Relaxed crystal structures

MnFe2Rh (F-43m), relaxed in r2SCAN:
{"group": "F-43m", "cell": {"a": 5.954}, "sites": [["Fe", "4a", 0, 0, 0], ["Fe", "4c", 0.25, 0.25, 0.25], ["Mn", "4b", 0.5, 0.5, 0.5], ["Rh", "4d", 0.75, 0.75, 0.75]]}

Fe2CoPd (Fm-3m), relaxed in r2SCAN:
{"group": "Fm-3m", "cell": {"a": 5.896}, "sites": [["Fe", "8c", 0.25, 0.25, 0.25], ["Co", "4a", 0, 0, 0], ["Pd", "4b", 0.5, 0.5, 0.5]]}

Fe2CoNi (F-43m), relaxed in r2SCAN:
{"group": "F-43m", "cell": {"a": 5.659}, "sites": [["Fe", "4a", 0, 0, 0], ["Fe", "4c", 0.25, 0.25, 0.25], ["Co", "4b", 0.5, 0.5, 0.5], ["Ni", "4d", 0.75, 0.75, 0.75]]}
